Relaxed crystal structures

MgRu2O6 (P-31m), relaxed in r2SCAN:
{"group": "P-31m", "cell": {"a": 5.033, "c": 4.483}, "sites": [["Mg", "1a", 0, 0, 0], ["Ru", "2d", "1/3", "2/3", 0.5], ["O", "6k", 0.3513, 0, 0.2651]]}
